Relaxed structures: Fm-3m Co(100) on Fm-3m Ba2MgWO6(100)

5 cells of Co(100) on 1 of Ba2MgWO6(100), with [031] along [011]; the film is strained by +3.1% and +3.1% in the plane and −3.4% along its normal. The learned potential PET-MAD placed the film on the substrate, for up to three pairs of terminations. DFT then relaxed up to 6 Å on each side of the interface, with the rest of the substrate held and the rest of the film rigid, and the same atoms of each slab alone.

The interface (10 Ba, 35 Co, 5 Mg, 30 O and 5 W atoms), relaxed in r2SCAN+rVV10:
85
Lattice="5.7104 0 0 0 5.7104 0 0 0 44.8" pbc="T T F"
O 5.702 5.709 7.165
Ba 2.865 0.004 7.349
Ba 0.002 2.854 7.348
O 2.856 2.852 7.377
Mg 0 0 9.209
O 1.496 1.495 9.303
O 4.215 1.493 9.304
W 2.856 2.856 9.308
O 1.496 4.214 9.301
O 4.217 4.213 9.301
O 2.856 2.855 11.24
Ba 2.857 0.002 11.336
Ba 0 2.856 11.336
O 0.001 5.708 11.428
W 0 0 13.35
O 1.365 1.365 13.35
O 4.346 1.365 13.35
Mg 2.855 2.855 13.35
O 1.365 4.346 13.35
O 4.346 4.346 13.35
O 0 0 15.28
Ba 2.855 0 15.369
Ba 0 2.855 15.369
O 2.855 2.855 15.458
Mg 0 0 17.388
O 1.49 1.49 17.388
O 4.22 1.49 17.388
W 2.855 2.855 17.388
O 1.49 4.22 17.388
O 4.22 4.22 17.388
O 2.855 2.855 19.318
Ba 2.855 0 19.407
Ba 0 2.855 19.407
O 0 0 19.496
W 0 0 21.42
O 4.336 1.349 21.429
O 1.349 1.375 21.429
O 4.361 4.335 21.429
O 1.375 4.361 21.429
Mg 2.855 2.855 21.452
O 0 0 23.364
Ba 0 2.855 23.457
Ba 2.856 5.71 23.457
O 2.856 2.855 23.589
Mg 0 5.71 25.393
O 1.713 1.26 25.505
O 4.45 1.711 25.505
O 1.261 3.998 25.505
O 3.999 4.449 25.505
W 2.856 2.854 25.556
Co 2.043 1.118 27.432
Co 4.593 2.041 27.432
Co 1.12 3.667 27.432
Co 3.669 4.59 27.432
Co 0.001 5.709 28.074
Co 2.856 2.854 29.061
Co 3.846 0.618 29.205
Co 0.62 1.864 29.205
Co 5.092 3.843 29.205
Co 1.867 5.09 29.205
Co 0.001 5.709 30.794
Co 2.249 1.168 30.878
Co 4.542 2.246 30.878
Co 1.171 3.461 30.878
Co 3.464 4.539 30.878
Co 3.998 0.57 32.516
Co 0.572 1.712 32.516
Co 2.856 2.854 32.516
Co 5.141 3.996 32.516
Co 1.714 5.138 32.516
Co 2.285 1.141 34.207
Co 4.57 2.283 34.207
Co 1.143 3.425 34.207
Co 3.428 4.567 34.207
Co 0.001 5.709 34.207
Co 3.998 0.57 35.898
Co 0.572 1.712 35.898
Co 2.856 2.854 35.898
Co 5.141 3.996 35.898
Co 1.714 5.138 35.898
Co 2.285 1.141 37.589
Co 4.57 2.283 37.589
Co 1.143 3.425 37.589
Co 3.428 4.567 37.589
Co 0.001 5.709 37.589

The strained slab of Fm-3m Co(100) alone (35 Co atoms), relaxed in r2SCAN+rVV10:
35
Lattice="5.7104 0 0 0 5.7104 0 0 0 24" pbc="T T F"
Co 2.286 1.14 6.994
Co 4.57 2.282 6.994
Co 1.144 3.424 6.994
Co 3.428 4.566 6.994
Co 0.002 5.708 6.994
Co 3.999 0.569 8.63
Co 0.573 1.711 8.63
Co 2.857 2.853 8.63
Co 5.141 3.995 8.63
Co 1.715 5.137 8.63
Co 2.286 1.14 10.318
Co 4.57 2.282 10.318
Co 1.144 3.424 10.318
Co 3.428 4.566 10.318
Co 0.002 5.708 10.318
Co 3.999 0.569 12
Co 0.573 1.711 12
Co 2.857 2.853 12
Co 5.141 3.995 12
Co 1.715 5.137 12
Co 2.286 1.14 13.691
Co 4.57 2.282 13.691
Co 1.144 3.424 13.691
Co 3.428 4.566 13.691
Co 0.002 5.708 13.691
Co 3.999 0.569 15.382
Co 0.573 1.711 15.382
Co 2.857 2.853 15.382
Co 5.141 3.995 15.382
Co 1.715 5.137 15.382
Co 2.286 1.14 17.073
Co 4.57 2.282 17.073
Co 1.144 3.424 17.073
Co 3.428 4.566 17.073
Co 0.002 5.708 17.073

The interface (10 Ba, 35 Co, 5 Mg, 30 O and 5 W atoms), relaxed in r2SCAN+rVV10:
85
Lattice="5.7104 0 0 0 5.7104 0 0 0 44.8" pbc="T T F"
O 1.333 1.329 6.904
O 4.382 1.331 6.912
Mg 2.857 2.856 6.923
O 1.334 4.377 6.91
O 4.381 4.378 6.909
W 0.002 5.709 7.085
Ba 2.858 0.002 8.865
Ba 0.002 2.855 8.867
O 0.004 5.709 8.915
O 2.855 2.853 9.007
O 1.493 1.492 10.949
O 4.216 1.49 10.95
W 2.855 2.855 10.943
O 1.493 4.217 10.949
O 4.219 4.215 10.948
Mg 5.71 5.71 10.997
O 2.855 2.855 12.878
Ba 2.855 0 12.967
Ba 0 2.855 12.967
O 0 0 13.056
W 0 0 14.986
O 1.365 1.365 14.986
O 4.346 1.365 14.986
Mg 2.855 2.855 14.986
O 1.365 4.346 14.986
O 4.346 4.346 14.986
O 0 0 16.916
Ba 2.855 0 17.005
Ba 0 2.855 17.005
O 2.855 2.855 17.094
Mg 0 0 19.024
O 1.49 1.49 19.024
O 4.22 1.49 19.024
W 2.855 2.855 19.024
O 1.49 4.22 19.024
O 4.22 4.22 19.024
Ba 0 2.854 21.04
O 2.855 2.856 20.953
Ba 2.856 5.709 21.045
O 0.001 5.706 21.143
O 1.377 1.369 23.079
O 4.339 1.37 23.078
Mg 2.857 2.851 23.084
O 1.374 4.338 23.09
O 4.337 4.337 23.086
W 0.001 5.709 23.087
O 5.707 0.011 24.965
Ba 0.005 2.853 25.031
Ba 2.858 0.007 25.081
O 2.856 2.807 25.644
Co 1.831 2.234 27.647
Co 3.956 3.374 27.66
Co 5.175 1.023 27.796
Co 0.618 4.553 27.821
Co 2.891 5.646 27.934
Co 0.037 2.788 29.338
Co 1.171 0.561 29.424
Co 3.472 1.696 29.414
Co 2.318 3.888 29.424
Co 4.616 5.035 29.428
Co 5.171 1.088 31.09
Co 1.739 2.225 31.098
Co 4.051 3.36 31.098
Co 0.616 4.499 31.088
Co 2.893 5.65 31.083
Co 1.181 0.509 32.762
Co 3.465 1.651 32.762
Co 0.039 2.793 32.762
Co 2.323 3.935 32.762
Co 4.607 5.077 32.762
Co 5.178 1.08 34.453
Co 1.752 2.222 34.453
Co 4.037 3.364 34.453
Co 0.61 4.506 34.453
Co 2.894 5.648 34.453
Co 1.181 0.509 36.144
Co 3.465 1.651 36.144
Co 0.039 2.793 36.144
Co 2.323 3.935 36.144
Co 4.607 5.077 36.144
Co 5.178 1.08 37.835
Co 1.752 2.222 37.835
Co 4.037 3.364 37.835
Co 0.61 4.506 37.835
Co 2.894 5.648 37.835

The interface (10 Ba, 35 Co, 5 Mg, 30 O and 5 W atoms), relaxed in r2SCAN+rVV10:
85
Lattice="5.7104 0 0 0 5.7104 0 0 0 46.08" pbc="T T F"
O 2.858 2.857 6.915
Ba 5.708 2.857 7.05
W 2.856 2.855 8.741
O 1.432 1.504 8.806
O 4.282 1.503 8.807
O 1.432 4.206 8.807
O 4.281 4.206 8.806
Mg 0.001 0 9.035
O 2.857 2.855 10.73
Ba 2.855 0 10.804
Ba 0 2.856 10.891
O 0 5.708 10.995
W 0 0 12.91
O 1.365 1.365 12.91
O 4.346 1.365 12.91
Mg 2.855 2.855 12.91
O 1.365 4.346 12.91
O 4.346 4.346 12.91
O 0 0 14.84
Ba 2.855 0 14.929
Ba 0 2.855 14.929
O 2.855 2.855 15.018
Mg 0 0 16.948
O 1.49 1.49 16.948
O 4.22 1.49 16.948
W 2.855 2.855 16.948
O 1.49 4.22 16.948
O 4.22 4.22 16.948
O 2.855 2.855 18.878
Ba 2.855 0 18.967
Ba 0 2.855 18.967
O 0 0 19.055
W 0 0 20.986
O 1.365 1.365 20.986
O 4.346 1.365 20.986
Mg 2.855 2.855 20.986
O 1.365 4.346 20.986
O 4.346 4.346 20.986
O 0 0 22.896
Ba 0 2.855 22.959
Ba 2.855 0 23.073
O 2.855 2.855 23.126
Mg -0.001 0 24.854
O 1.447 1.506 25.015
O 4.247 1.495 25.015
O 1.462 4.215 25.015
O 4.262 4.204 25.016
W 2.854 2.855 25.067
Ba 5.71 2.854 26.697
O 2.854 2.854 26.968
Co 2.853 2.848 28.925
Co 4.016 0.521 29.144
Co 1.689 5.173 29.144
Co 0.558 1.663 29.27
Co 5.148 4.031 29.271
Co 2.319 1.155 30.766
Co 4.509 2.279 30.77
Co 1.197 3.414 30.77
Co 3.387 4.539 30.766
Co 5.708 5.702 30.821
Co 0.569 1.717 32.448
Co 5.137 3.976 32.448
Co 3.989 0.556 32.461
Co 2.853 2.847 32.468
Co 1.717 5.137 32.461
Co 2.282 1.134 34.128
Co 4.566 2.276 34.128
Co 1.14 3.418 34.128
Co 3.424 4.56 34.128
Co 5.708 5.702 34.128
Co 3.995 0.563 35.819
Co 0.569 1.705 35.819
Co 2.853 2.847 35.819
Co 5.137 3.989 35.819
Co 1.711 5.131 35.819
Co 2.282 1.134 37.51
Co 4.566 2.276 37.51
Co 1.14 3.418 37.51
Co 3.424 4.56 37.51
Co 5.708 5.702 37.51
Co 3.995 0.563 39.201
Co 0.569 1.705 39.201
Co 2.853 2.847 39.201
Co 5.137 3.989 39.201
Co 1.711 5.131 39.201

The slab of Fm-3m Ba2MgWO6(100) alone (10 Ba, 5 Mg, 30 O and 5 W atoms), relaxed in r2SCAN+rVV10:
50
Lattice="5.7104 0 0 0 5.7104 0 0 0 33.6" pbc="T T F"
O 2.858 2.857 6.768
Ba 5.708 2.857 6.902
W 2.856 2.855 8.593
O 1.432 1.504 8.658
O 4.282 1.503 8.659
O 1.432 4.206 8.659
O 4.281 4.206 8.659
Mg 0.001 0 8.887
O 2.857 2.855 10.582
Ba 2.855 0 10.656
Ba 0 2.856 10.744
O 0 5.708 10.847
W 0 0 12.762
O 1.365 1.365 12.762
O 4.346 1.365 12.762
Mg 2.855 2.855 12.762
O 1.365 4.346 12.762
O 4.346 4.346 12.762
O 0 0 14.692
Ba 2.855 0 14.781
Ba 0 2.855 14.781
O 2.855 2.855 14.87
Mg 0 0 16.8
O 1.49 1.49 16.8
O 4.22 1.49 16.8
W 2.855 2.855 16.8
O 1.49 4.22 16.8
O 4.22 4.22 16.8
O 2.855 2.855 18.73
Ba 2.855 0 18.819
Ba 0 2.855 18.819
O 0 0 18.908
W 0 0 20.838
O 1.365 1.365 20.838
O 4.346 1.365 20.838
Mg 2.855 2.855 20.838
O 1.365 4.346 20.838
O 4.346 4.346 20.838
O 0 0 22.759
Ba -0.001 2.856 22.85
Ba 2.855 0 22.949
O 2.855 2.855 23.025
Mg 0 0 24.71
O 1.429 1.506 24.951
O 4.28 1.505 24.951
W 2.854 2.855 25.01
O 1.429 4.205 24.951
O 4.28 4.205 24.95
Ba 5.708 2.856 26.692
O 2.857 2.855 26.841
